Relaxed structures from a DFT study of NH2 adsorbed on Al-terminated Al3Ti(110)

They can include metastable forms and reference structures, such as a clean host or a free molecule. Learned potentials proposed many of the starting structures, and made any amorphous part.

A slab (Al66H2NTi18), relaxed in rev-vdW-DF2 with the first 48 atoms held:
87
Lattice="10.842 0 0 -2.7105 12.9145 0 0 0 25" pbc="T T F"
Al 1.355 2.152 6
Al 4.066 2.152 6
Al 6.776 2.152 6
Al 9.487 2.152 6
Al -1.355 6.457 6
Al 1.355 6.457 6
Al 4.066 6.457 6
Al 6.776 6.457 6
Al -1.355 10.762 6
Al 1.355 10.762 6
Al 4.066 10.762 6
Al 6.776 10.762 6
Al 0 0 7.355
Ti 2.711 0 7.355
Al 5.421 0 7.355
Ti 8.132 0 7.355
Ti 0 4.305 7.355
Al 2.71 4.305 7.355
Ti 5.421 4.305 7.355
Al 8.132 4.305 7.355
Al 0 8.61 7.355
Ti 2.711 8.61 7.355
Al 5.421 8.61 7.355
Ti 8.131 8.61 7.355
Al 1.355 2.152 8.71
Al 4.066 2.152 8.71
Al 6.776 2.152 8.71
Al 9.487 2.152 8.71
Al -1.355 6.457 8.71
Al 1.355 6.457 8.71
Al 4.066 6.457 8.71
Al 6.776 6.457 8.71
Al -1.355 10.762 8.71
Al 1.355 10.762 8.71
Al 4.066 10.762 8.71
Al 6.776 10.762 8.71
Ti 0 0 10.066
Al 2.711 0 10.066
Ti 5.421 0 10.066
Al 8.132 0 10.066
Al 0 4.305 10.066
Ti 2.71 4.305 10.066
Al 5.421 4.305 10.066
Ti 8.132 4.305 10.066
Ti 0 8.61 10.066
Al 2.711 8.61 10.066
Ti 5.421 8.61 10.066
Al 8.131 8.61 10.066
Al 4.068 2.15 11.41
Al 1.355 2.15 11.403
Al 6.773 2.151 11.41
Al 9.486 2.15 11.404
Al -1.34 6.462 11.431
Al 1.34 6.462 11.432
Al 4.06 6.46 11.412
Al 6.782 6.459 11.413
Al -1.358 10.764 11.405
Al 1.357 10.765 11.405
Al 4.065 10.764 11.406
Al 6.777 10.764 11.405
Ti -0.001 4.26 12.718
Ti 8.129 0.002 12.784
Ti 5.42 4.306 12.783
Ti 2.715 8.621 12.771
Ti 8.124 8.621 12.77
Ti -0.001 12.904 12.789
Al -0.001 8.625 12.865
Al 5.42 0.004 12.963
Al 10.84 0.001 12.963
Al 2.697 4.313 12.995
Al 8.142 4.312 12.993
Al 5.42 8.624 12.952
Al 1.353 2.153 14.057
Al 4.066 2.154 14.064
Al 6.771 2.155 14.063
Al 9.486 2.153 14.058
Al 1.415 6.514 14.115
Al 4.083 6.474 14.065
Al 6.757 6.475 14.065
Al 9.424 6.515 14.112
Al -1.359 10.754 14.062
Al 1.357 10.755 14.061
Al 4.062 10.764 14.058
Al 6.774 10.763 14.057
N -0.003 6.474 15.5
H -0.004 5.611 16.057
H -0.004 7.269 16.152

A slab (Al66H2NTi18), relaxed in rev-vdW-DF2 with the first 48 atoms held:
87
Lattice="10.842 0 0 -2.7105 12.9145 0 0 0 25" pbc="T T F"
Al 1.355 2.152 6
Al 4.066 2.152 6
Al 6.776 2.152 6
Al 9.487 2.152 6
Al -1.355 6.457 6
Al 1.355 6.457 6
Al 4.066 6.457 6
Al 6.776 6.457 6
Al -1.355 10.762 6
Al 1.355 10.762 6
Al 4.066 10.762 6
Al 6.776 10.762 6
Al 0 0 7.355
Ti 2.711 0 7.355
Al 5.421 0 7.355
Ti 8.132 0 7.355
Ti 0 4.305 7.355
Al 2.71 4.305 7.355
Ti 5.421 4.305 7.355
Al 8.132 4.305 7.355
Al 0 8.61 7.355
Ti 2.711 8.61 7.355
Al 5.421 8.61 7.355
Ti 8.131 8.61 7.355
Al 1.355 2.152 8.71
Al 4.066 2.152 8.71
Al 6.776 2.152 8.71
Al 9.487 2.152 8.71
Al -1.355 6.457 8.71
Al 1.355 6.457 8.71
Al 4.066 6.457 8.71
Al 6.776 6.457 8.71
Al -1.355 10.762 8.71
Al 1.355 10.762 8.71
Al 4.066 10.762 8.71
Al 6.776 10.762 8.71
Ti 0 0 10.066
Al 2.711 0 10.066
Ti 5.421 0 10.066
Al 8.132 0 10.066
Al 0 4.305 10.066
Ti 2.71 4.305 10.066
Al 5.421 4.305 10.066
Ti 8.132 4.305 10.066
Ti 0 8.61 10.066
Al 2.711 8.61 10.066
Ti 5.421 8.61 10.066
Al 8.131 8.61 10.066
Al 1.351 2.148 11.407
Al 4.06 2.155 11.409
Al 6.774 2.153 11.409
Al 9.481 2.151 11.41
Al -1.353 6.456 11.409
Al 1.361 6.455 11.41
Al 4.07 6.462 11.407
Al 6.782 6.459 11.41
Al -1.354 10.763 11.377
Al 1.355 10.762 11.407
Al 4.065 10.762 11.379
Al 6.777 10.763 11.461
Ti 2.706 -0.001 12.771
Ti 0.001 4.294 12.79
Ti 5.42 4.315 12.789
Ti 2.715 8.611 12.772
Ti 8.15 8.618 12.767
Ti 5.403 12.905 12.769
Al 5.408 0.016 12.956
Al 2.711 4.305 12.97
Al 8.132 4.304 12.973
Al 0.013 8.593 12.957
Al 5.435 8.641 12.961
Al 8.118 12.883 12.957
Al -1.326 10.739 14.017
Al 4.038 10.787 14.018
Al 1.355 2.146 14.058
Al 6.775 2.147 14.063
Al 9.476 2.124 14.065
Al 4.063 2.152 14.066
Al -1.354 6.462 14.063
Al 1.358 6.457 14.067
Al 4.066 6.463 14.058
Al 6.788 6.485 14.065
Al 1.356 10.763 14.056
Al 6.774 10.761 14.322
N 6.852 10.759 16.141
H 7.379 10.088 16.696
H 6.348 11.402 16.749
